Relaxed crystal structures

LiSr2Cu2O2Se2 (I4/mmm), relaxed in r2SCAN+rVV10:
{"group": "I4/mmm", "cell": {"a": 3.965, "c": 19.093}, "sites": [["Sr", "4e", 0, 0, 0.4207], ["Cu", "4d", 0, 0.5, 0.25], ["Li", "2a", 0, 0, 0], ["O", "4c", 0, 0.5, 0], ["Se", "4e", 0, 0, 0.1732]]}

NaCuMnSe2 (P3m1), relaxed in r2SCAN+rVV10:
{"group": "P3m1", "cell": {"a": 4.069, "c": 7.077}, "sites": [["Na", "1a", 0, 0, 0], ["Cu", "1b", "1/3", "2/3", 0.3546], ["Mn", "1c", "2/3", "1/3", 0.5919], ["Se", "1b", "1/3", "2/3", 0.7262], ["Se", "1c", "2/3", "1/3", 0.2429]]}

TlGd2CuSe4 (Cmcm), relaxed in r2SCAN+rVV10:
{"group": "Cmcm", "cell": {"a": 4.111, "b": 14.069, "c": 14.297}, "sites": [["Tl", "4c", 0, 0.1102, 0.25], ["Gd", "8f", 0, 0.3656, 0.0636], ["Cu", "4c", 0, 0.8384, 0.25], ["Se", "4a", 0, 0, 0], ["Se", "4c", 0, 0.4342, 0.25], ["Se", "8f", 0, 0.266, 0.6136]]}

BaGdCuSe3 (Cmcm), relaxed in r2SCAN+rVV10:
{"group": "Cmcm", "cell": {"a": 4.173, "b": 13.935, "c": 10.684}, "sites": [["Ba", "4c", 0, 0.254, 0.25], ["Gd", "4a", 0, 0, 0], ["Cu", "4c", 0, 0.5326, 0.25], ["Se", "4c", 0, 0.9319, 0.25], ["Se", "8f", 0, 0.3643, 0.5641]]}
